Relaxed structures from a DFT study of MoOI2 adsorbed on Mo(321)

They can include metastable forms and reference structures, such as a clean host or a free molecule. Learned potentials proposed many of the starting structures, and made any amorphous part.

A slab (I2Mo67O), relaxed in rev-vdW-DF2 with the first 30 atoms held:
70
Lattice="9.9571 0 0 -1.9914 11.1768 0 0 0 25" pbc="T T F"
Mo 0 0 6
Mo 7.966 1.863 6
Mo 5.974 3.726 6
Mo 3.983 5.588 6
Mo 1.991 7.451 6
Mo 0 9.314 6
Mo 2.987 0.532 6.841
Mo 0.996 2.395 6.841
Mo 8.961 4.258 6.841
Mo 6.97 6.121 6.841
Mo 4.978 7.983 6.841
Mo 2.987 9.846 6.841
Mo 5.974 1.065 7.683
Mo 3.983 2.927 7.683
Mo 1.991 4.79 7.683
Mo 0 6.653 7.683
Mo 7.966 8.516 7.683
Mo 5.974 10.379 7.683
Mo 8.961 1.597 8.525
Mo 6.97 3.46 8.525
Mo 4.978 5.322 8.525
Mo 2.987 7.185 8.525
Mo 0.996 9.048 8.525
Mo -0.996 10.911 8.525
Mo 3.983 0.266 9.366
Mo 1.991 2.129 9.366
Mo 0 3.992 9.366
Mo 7.966 5.854 9.366
Mo 5.974 7.717 9.366
Mo 3.983 9.58 9.366
Mo 7 0.784 10.213
Mo 4.996 2.649 10.208
Mo 2.988 4.518 10.179
Mo 1.004 6.394 10.226
Mo -0.977 8.252 10.224
Mo 6.986 10.109 10.234
Mo 6.014 5.057 11.04
Mo 4 6.894 11.044
Mo 0.043 1.315 11.085
Mo 8.012 3.169 11.06
Mo 2.036 8.768 11.074
Mo 0.042 10.622 11.079
Mo 3 1.851 11.913
Mo 1.025 3.731 11.859
Mo -0.942 5.572 11.897
Mo 7.007 7.427 11.917
Mo 5.001 9.276 11.93
Mo 3.028 11.162 11.907
Mo 5.983 2.394 12.723
Mo 3.977 4.263 12.687
Mo 8.001 0.489 12.763
Mo 1.99 6.109 12.765
Mo 0.025 7.998 12.785
Mo 7.977 9.809 12.804
Mo 1.008 1.098 13.483
Mo 8.969 2.908 13.547
Mo 6.991 4.788 13.496
Mo 2.951 8.568 13.486
Mo 0.992 10.4 13.517
Mo 4.918 6.607 13.555
Mo 0.007 5.292 14.232
Mo 7.948 7.139 14.249
Mo 4 1.617 14.289
Mo 1.953 3.494 14.35
Mo 5.899 9.043 14.272
Mo 3.992 10.956 14.283
Mo 4.932 4.209 14.971
I 7.069 2.256 15.698
O 3.366 3.015 15.682
I 5.859 6.849 16.31

A slab (I2Mo67O), relaxed in rev-vdW-DF2 with the first 30 atoms held:
70
Lattice="9.9571 0 0 -1.9914 11.1768 0 0 0 25" pbc="T T F"
Mo 0 0 6
Mo 7.966 1.863 6
Mo 5.974 3.726 6
Mo 3.983 5.588 6
Mo 1.991 7.451 6
Mo 0 9.314 6
Mo 2.987 0.532 6.841
Mo 0.996 2.395 6.841
Mo 8.961 4.258 6.841
Mo 6.97 6.121 6.841
Mo 4.978 7.983 6.841
Mo 2.987 9.846 6.841
Mo 5.974 1.065 7.683
Mo 3.983 2.927 7.683
Mo 1.991 4.79 7.683
Mo 0 6.653 7.683
Mo 7.966 8.516 7.683
Mo 5.974 10.379 7.683
Mo 8.961 1.597 8.525
Mo 6.97 3.46 8.525
Mo 4.978 5.322 8.525
Mo 2.987 7.185 8.525
Mo 0.996 9.048 8.525
Mo -0.996 10.911 8.525
Mo 3.983 0.266 9.366
Mo 1.991 2.129 9.366
Mo 0 3.992 9.366
Mo 7.966 5.854 9.366
Mo 5.974 7.717 9.366
Mo 3.983 9.58 9.366
Mo 6.986 0.804 10.205
Mo 4.997 2.663 10.218
Mo 3.002 4.512 10.215
Mo 1.017 6.38 10.215
Mo -0.984 8.246 10.183
Mo 6.989 10.115 10.221
Mo 0.043 1.311 11.057
Mo 7.999 3.175 11.071
Mo 6.005 5.048 11.088
Mo 4.029 6.896 11.087
Mo 2.031 8.759 11.069
Mo 0.044 10.607 11.069
Mo 3.014 1.813 11.925
Mo 1.024 3.705 11.92
Mo -0.989 5.571 11.855
Mo 7.02 7.436 11.894
Mo 5.031 9.299 11.883
Mo 3.026 11.172 11.903
Mo 0.018 7.948 12.716
Mo 7.985 9.83 12.712
Mo 7.982 0.548 12.761
Mo 5.994 2.383 12.773
Mo 4.003 4.172 12.765
Mo 2.038 6.029 12.791
Mo 0.972 1.103 13.485
Mo 8.934 2.929 13.476
Mo 6.943 4.856 13.486
Mo 3.006 8.643 13.524
Mo 4.924 6.626 13.573
Mo 0.925 10.324 13.632
Mo 3.953 1.545 14.247
Mo 5.975 9.05 14.183
Mo 3.979 10.924 14.24
Mo 1.991 3.397 14.306
Mo -0.06 5.293 14.286
Mo 7.997 7.225 14.286
O 3.028 6.854 14.551
Mo 1.134 7.621 14.996
I -0.69 9.37 16.026
I 1.326 4.887 16.667

A slab (I2Mo67O), relaxed in rev-vdW-DF2 with the first 30 atoms held:
70
Lattice="9.9571 0 0 -1.9914 11.1768 0 0 0 25" pbc="T T F"
Mo 0 0 6
Mo 7.966 1.863 6
Mo 5.974 3.726 6
Mo 3.983 5.588 6
Mo 1.991 7.451 6
Mo 0 9.314 6
Mo 2.987 0.532 6.841
Mo 0.996 2.395 6.841
Mo 8.961 4.258 6.841
Mo 6.97 6.121 6.841
Mo 4.978 7.983 6.841
Mo 2.987 9.846 6.841
Mo 5.974 1.065 7.683
Mo 3.983 2.927 7.683
Mo 1.991 4.79 7.683
Mo 0 6.653 7.683
Mo 7.966 8.516 7.683
Mo 5.974 10.379 7.683
Mo 8.961 1.597 8.525
Mo 6.97 3.46 8.525
Mo 4.978 5.322 8.525
Mo 2.987 7.185 8.525
Mo 0.996 9.048 8.525
Mo -0.996 10.911 8.525
Mo 3.983 0.266 9.366
Mo 1.991 2.129 9.366
Mo 0 3.992 9.366
Mo 7.966 5.854 9.366
Mo 5.974 7.717 9.366
Mo 3.983 9.58 9.366
Mo 6.987 0.795 10.215
Mo 4.998 2.658 10.213
Mo 3.007 4.507 10.21
Mo 1.014 6.385 10.216
Mo -0.983 8.249 10.178
Mo 6.978 10.11 10.228
Mo 0.05 1.314 11.073
Mo 8.005 3.168 11.066
Mo 6.01 5.038 11.061
Mo 4.027 6.904 11.079
Mo 2.014 8.782 11.082
Mo 0.037 10.621 11.056
Mo -0.98 5.57 11.846
Mo 3.027 1.821 11.927
Mo 1.031 3.705 11.913
Mo 7.009 7.445 11.889
Mo 5.033 9.309 11.902
Mo 3.017 11.151 11.906
Mo 2.021 6.099 12.739
Mo -0.001 7.973 12.724
Mo 8.002 9.847 12.73
Mo 7.975 0.531 12.786
Mo 5.998 2.382 12.761
Mo 3.991 4.243 12.774
Mo 0.969 1.107 13.49
Mo 8.937 2.941 13.48
Mo 6.986 4.816 13.479
Mo 5.007 6.615 13.482
Mo 2.99 8.462 13.543
Mo 0.915 10.405 13.733
Mo 8.003 7.18 14.246
Mo 6.002 8.978 14.22
Mo 3.958 10.991 14.248
Mo 4.002 1.581 14.254
Mo 2 3.463 14.271
Mo -0.003 5.339 14.271
Mo 1.025 7.809 15.076
O 0.542 9.585 15.475
I 4.129 9.12 16.365
I 1.683 5.353 16.505

A slab (I2Mo67O), relaxed in rev-vdW-DF2 with the first 30 atoms held:
70
Lattice="9.9571 0 0 -1.9914 11.1768 0 0 0 25" pbc="T T F"
Mo 0 0 6
Mo 7.966 1.863 6
Mo 5.974 3.726 6
Mo 3.983 5.588 6
Mo 1.991 7.451 6
Mo 0 9.314 6
Mo 2.987 0.532 6.841
Mo 0.996 2.395 6.841
Mo 8.961 4.258 6.841
Mo 6.97 6.121 6.841
Mo 4.978 7.983 6.841
Mo 2.987 9.846 6.841
Mo 5.974 1.065 7.683
Mo 3.983 2.927 7.683
Mo 1.991 4.79 7.683
Mo 0 6.653 7.683
Mo 7.966 8.516 7.683
Mo 5.974 10.379 7.683
Mo 8.961 1.597 8.525
Mo 6.97 3.46 8.525
Mo 4.978 5.322 8.525
Mo 2.987 7.185 8.525
Mo 0.996 9.048 8.525
Mo -0.996 10.911 8.525
Mo 3.983 0.266 9.366
Mo 1.991 2.129 9.366
Mo 0 3.992 9.366
Mo 7.966 5.854 9.366
Mo 5.974 7.717 9.366
Mo 3.983 9.58 9.366
Mo 6.987 0.792 10.219
Mo 4.981 2.653 10.181
Mo 3 4.526 10.229
Mo 1.016 6.384 10.222
Mo -0.974 8.245 10.217
Mo 6.997 10.105 10.208
Mo 7.996 3.189 11.027
Mo 0.045 1.308 11.067
Mo 5.999 5.024 11.052
Mo 4.027 6.902 11.068
Mo 2.036 8.755 11.075
Mo 0.044 10.632 11.078
Mo 3.008 1.87 11.882
Mo 1.04 3.717 11.906
Mo -0.967 5.575 11.922
Mo 6.997 7.426 11.905
Mo 5.022 9.295 11.904
Mo 3.012 11.167 11.911
Mo 5.986 2.403 12.721
Mo 8.006 0.509 12.772
Mo 3.993 4.262 12.759
Mo 2.012 6.112 12.793
Mo 0.015 7.961 12.78
Mo 7.998 9.83 12.766
Mo 1.046 1.005 13.526
Mo 8.97 2.918 13.495
Mo 4.951 6.696 13.477
Mo 2.959 8.524 13.499
Mo 1.013 10.41 13.489
Mo 6.932 4.772 13.581
Mo 1.985 3.423 14.245
Mo 3.979 1.63 14.346
Mo -0.046 5.354 14.25
Mo 7.904 7.246 14.255
Mo 5.936 9.049 14.255
Mo 4.035 10.903 14.284
Mo 6.914 2.267 14.959
O 5.388 1.115 15.695
I 0.116 2.038 16.025
I 7.764 5.343 16.356
